Relaxed surfaces of AgBiO2 (P21/m)

Miller indices refer to the conventional cell with roughly a = 6.6 Å, b = 3.5 Å, c = 6.7 Å, beta = 114.9°. A slab's termination, or an adsorbate's site, needn't be the most stable one. Unless it was free, the lattice is the bulk crystal's, which may come from another functional.

A (001) slab (6 Ag, 6 Bi and 12 O atoms), relaxed in r2SCAN+rVV10:
24
Lattice="3.5183 0 0 0 6.5589 0 0 0 30.1829" pbc="T T F"
O 2.639 5.008 7.245
Bi 0.88 3.68 7.513
Ag 2.639 0.372 7.957
O 2.639 2.342 8.584
O 0.88 4.246 9.547
Ag 0.88 6.23 10.125
Bi 2.639 2.935 10.658
O 0.88 1.582 10.907
O 2.639 2.026 13.251
Bi 0.88 0.664 13.505
Ag 2.639 3.945 14.012
O 2.639 5.913 14.621
O 0.88 1.289 15.562
Ag 0.88 3.257 16.171
Bi 2.639 6.538 16.677
O 0.88 5.175 16.932
O 2.639 5.619 19.276
Bi 0.88 4.267 19.525
Ag 2.639 0.972 20.058
O 2.639 2.956 20.635
O 0.88 4.86 21.599
Ag 0.88 0.27 22.226
Bi 2.639 3.521 22.67
O 0.88 2.194 22.938

A (001) slab (8 Ag, 8 Bi and 16 O atoms), relaxed in r2SCAN+rVV10 with the first 10 atoms held:
32
Lattice="3.5183 0 0 0 6.5589 0 0 0 36.2065" pbc="T T F"
O 2.639 5.914 14.62
O 0.88 1.288 15.563
Ag 0.88 3.256 16.171
Bi 2.639 6.537 16.677
O 0.88 5.174 16.929
O 2.639 5.628 19.277
Bi 0.88 4.266 19.53
Ag 2.639 0.988 20.035
O 2.639 2.956 20.643
O 0.88 4.889 21.587
O 2.639 5.008 7.245
Bi 0.88 3.68 7.513
Ag 2.639 0.372 7.957
O 2.639 2.342 8.584
O 0.88 4.246 9.547
Ag 0.88 6.23 10.125
Bi 2.639 2.935 10.658
O 0.88 1.582 10.907
O 2.639 2.026 13.251
Bi 0.88 0.664 13.505
Ag 2.639 3.945 14.012
Ag 0.88 0.299 22.194
Bi 2.639 3.58 22.701
O 0.88 2.217 22.955
O 2.639 2.661 25.3
Bi 0.88 1.309 25.548
Ag 2.639 4.573 26.081
O 2.639 6.557 26.659
O 0.88 1.902 27.622
Ag 0.88 3.871 28.25
Bi 2.639 0.563 28.693
O 0.88 5.795 28.961
